Relaxed crystal structures

YSI (Pmmn), relaxed in rev-vdW-DF2:
{"group": "Pmmn", "origin": 2, "cell": {"a": 4.16, "b": 5.345, "c": 9.12}, "sites": [["Y", "2a", 0.25, 0.25, 0.1215], ["S", "2b", 0.25, 0.75, 0.0734], ["I", "2b", 0.25, 0.75, 0.6365]]}

LiAlSnS4 (I-4), relaxed in rev-vdW-DF2:
{"group": "I-4", "cell": {"a": 5.556, "c": 10.323}, "sites": [["Li", "2a", 0, 0, 0], ["Al", "2b", 0, 0, 0.5], ["Sn", "2c", 0, 0.5, 0.25], ["S", "8g", 0.2263, 0.2495, 0.6247]]}

LiAlSnS4 (Imma), relaxed in rev-vdW-DF2:
{"group": "Imma", "cell": {"a": 7.481, "b": 7.184, "c": 10.31}, "sites": [["Li", "4e", 0, 0.25, 0.1106], ["Al", "4b", 0, 0, 0.5], ["Sn", "4d", 0.25, 0.25, 0.75], ["S", "8h", 0, 0.9976, 0.262], ["S", "8i", 0.278, 0.25, 0.9974]]}

Bi2Sn2S5 (P-3m1), relaxed in rev-vdW-DF2:
{"group": "P-3m1", "cell": {"a": 4.067, "c": 16.021}, "sites": [["Bi", "2c", 0, 0, 0.3294], ["Sn", "2d", "1/3", "2/3", 0.1073], ["S", "1a", 0, 0, 0], ["S", "2d", "1/3", "2/3", 0.4181], ["S", "2d", "1/3", "2/3", 0.788]]}

Bi2Sn2S5 (Pnma), relaxed in rev-vdW-DF2:
{"group": "Pnma", "cell": {"a": 19.835, "b": 4.008, "c": 11.354}, "sites": [["Bi", "4c", 0.624, 0.25, 0.8749], ["Bi", "4c", 0.298, 0.25, 0.8314], ["Sn", "4c", 0.5241, 0.25, 0.2055], ["Sn", "4c", 0.4068, 0.25, 0.4914], ["S", "4c", 0.6737, 0.75, 0.7415], ["S", "4c", 0.582, 0.75, 0.0605], ["S", "4c", 0.4765, 0.75, 0.3727], ["S", "4c", 0.3633, 0.75, 0.6857], ["S", "4c", 0.2669, 0.75, -0.0025]]}

SrCuSF (P4/nmm), relaxed in rev-vdW-DF2:
{"group": "P4/nmm", "origin": 2, "cell": {"a": 3.94, "c": 8.622}, "sites": [["Sr", "2c", 0.25, 0.25, 0.3297], ["Cu", "2a", 0.75, 0.25, 0], ["S", "2c", 0.25, 0.25, 0.8366], ["F", "2b", 0.75, 0.25, 0.5]]}

CsSnS3 (P-1), relaxed in rev-vdW-DF2:
{"group": "P-1", "cell": {"a": 6.832, "b": 6.952, "c": 7.747, "alpha": 94.17, "beta": 115.58, "gamma": 109.33}, "sites": [["Cs", "2i", 0.2334, 0.184, 0.3703], ["Sn", "2i", 0.2246, 0.5175, 0.926], ["S", "2i", 0.1704, 0.6133, 0.6052], ["S", "2i", 0.2242, 0.6948, 0.2108], ["S", "2i", 0.3376, 0.2187, 0.9471]]}
